Relaxed point defects in SnScZr2 (P4/mmm)

Each is one defect in a periodic cell, named by the atoms that it adds and removes. Nearby atoms may have rearranged, and its site needn't be the most stable one. Unless it was free, the lattice is the bulk crystal's, which may come from another functional.

One Sc vacancy (Sc11Sn12Zr24), relaxed in r2SCAN:
47
Lattice="8.8632 -4.4316 0 -4.4316 0 9.0976 0 -13.2948 0" pbc="T T T"
Sn 4.439 -13.302 0
Sn 8.855 -13.287 0
Sc 6.657 -11.067 0.009
Sn 4.447 -8.85 0.004
Sc 2.22 -6.637 0.008
Sc 6.648 -6.647 0.001
Sn 0 -4.428 0.003
Zr 2.211 -13.268 2.191
Zr 0.018 -11.083 2.188
Zr 4.412 -11.085 2.197
Zr 2.221 -8.9 2.195
Zr 4.422 -15.49 2.27
Zr 6.649 -13.305 2.259
Zr 6.641 -8.868 2.286
Zr 0.011 -6.671 2.276
Zr 4.428 -6.661 2.286
Zr 2.214 -4.422 2.273
Zr 6.656 -4.416 2.275
Zr 0.006 -2.187 2.285
Sn 4.433 -13.296 4.549
Sc 2.219 -11.087 4.519
Sn -0.001 -8.897 4.545
Sn 4.421 -8.883 4.536
Sc -2.212 -6.664 4.544
Sc 2.217 -6.658 4.535
Sn 0 -4.432 4.55
Sc 2.212 -15.494 4.554
Sn 0.002 -13.263 4.554
Sc -2.217 -11.072 4.579
Sn 4.443 -4.413 4.562
Sc -2.216 -2.206 4.563
Zr 2.213 -13.285 6.839
Zr 4.441 -11.1 6.827
Zr 2.207 -8.879 6.823
Zr -0.006 -6.676 6.814
Zr 4.435 -6.634 6.812
Zr -2.214 -4.441 6.825
Zr 2.223 -4.427 6.812
Zr -0.011 -2.192 6.822
Zr 4.451 -15.504 6.898
Zr -2.22 -13.257 6.903
Zr -0.018 -11.074 6.907
Zr -2.209 -8.89 6.907
Sc 2.206 -15.522 9.088
Sn 0 -4.434 9.095
Sn 4.416 -4.443 9.093
Sc -2.22 -2.226 9.09

One Zr vacancy (Sc12Sn12Zr23, net moment 1.6 μB), relaxed in r2SCAN:
47
Lattice="8.8632 -4.4316 0 -4.4316 0 9.0976 0 -13.2948 0" pbc="T T T"
Sn 4.433 -13.298 0.035
Sc 6.639 -11.076 0.012
Sn 4.397 -8.87 0.018
Sc 6.655 -6.653 0.002
Sn 4.465 -4.423 0.017
Sc 2.215 -2.226 0.002
Sc 6.767 -15.508 0.091
Sc 2.106 -11.077 0.101
Zr 4.438 -15.516 2.268
Zr 2.142 -13.304 2.274
Zr 6.722 -13.285 2.274
Zr 4.425 -11.073 2.28
Zr 2.137 -8.851 2.273
Zr 6.658 -8.858 2.275
Zr -0.002 -6.594 2.277
Zr 4.432 -6.647 2.274
Zr 2.205 -4.437 2.274
Zr 6.726 -4.444 2.275
Zr 0.002 -2.269 2.272
Sc -2.106 -11.081 4.448
Sn 4.431 -13.291 4.513
Sc 2.097 -11.082 4.458
Sn 4.398 -8.872 4.532
Sc -2.215 -6.637 4.546
Sc 2.208 -6.642 4.547
Sn 4.466 -4.424 4.531
Sc 2.224 -2.218 4.537
Sn 0.001 -13.344 4.591
Sn -0.011 -8.821 4.582
Sn 0.009 -4.424 4.578
Sc -2.205 -2.224 4.552
Zr 4.475 -15.496 6.766
Zr -2.208 -13.298 6.829
Zr 2.216 -13.295 6.823
Zr 4.394 -11.079 6.765
Zr -2.223 -8.86 6.817
Zr 2.18 -8.879 6.817
Zr 4.425 -6.661 6.797
Zr 0.006 -6.634 6.849
Zr -2.216 -4.432 6.823
Zr 2.252 -4.416 6.829
Zr -0.044 -11.094 6.881
Zr 0.038 -2.215 6.881
Sn 4.43 -13.246 9.055
Sn 4.422 -8.871 9.068
Sc -2.227 -6.639 9.095
Sn 4.443 -4.474 9.064

One Sn vacancy (Sc12Sn11Zr24), relaxed in r2SCAN:
47
Lattice="8.8632 -4.4316 0 -4.4316 0 9.0976 0 -13.2948 0" pbc="T T T"
Sn 4.393 -13.298 0.001
Sn 4.432 -8.863 0
Sc 2.211 -6.641 0.003
Sc 6.642 -6.648 0.005
Sn 0.001 -4.387 0.002
Sc 2.225 -2.222 0.002
Zr 4.431 -15.515 2.297
Zr 2.248 -13.295 2.316
Zr 6.648 -13.296 2.273
Zr 4.435 -11.08 2.276
Zr -0.008 -11.044 2.309
Zr 2.212 -8.864 2.275
Zr 6.655 -8.864 2.275
Zr 0.003 -6.649 2.259
Zr 4.428 -6.642 2.291
Zr 2.219 -4.43 2.286
Zr 6.604 -4.431 2.328
Zr 0.002 -2.249 2.313
Sn 0.004 -13.295 4.515
Sn 4.435 -13.29 4.55
Sc 2.221 -11.073 4.544
Sn 4.434 -8.868 4.547
Sc 6.644 -6.655 4.546
Sc -2.216 -6.648 4.549
Sn -0.004 -4.436 4.548
Sc 2.216 -2.216 4.549
Sc -2.212 -11.071 4.551
Sn -0.002 -8.858 4.55
Sc 2.211 -6.653 4.553
Sn 4.428 -4.431 4.582
Zr 4.429 -15.477 6.785
Zr -2.172 -13.295 6.77
Zr 2.212 -13.296 6.812
Zr 0.004 -11.084 6.807
Zr 4.428 -11.077 6.839
Zr -2.223 -8.862 6.823
Zr 2.22 -8.862 6.823
Zr 4.439 -6.682 6.788
Zr -0.004 -6.646 6.822
Zr -2.216 -4.43 6.825
Zr 2.184 -4.432 6.782
Zr 0 -2.211 6.801
Sc 2.206 -15.504 9.095
Sn 4.431 -13.339 9.095
Sc -2.21 -11.079 9.092
Sc 2.221 -11.085 9.095
Sn 0.038 -4.428 9.096
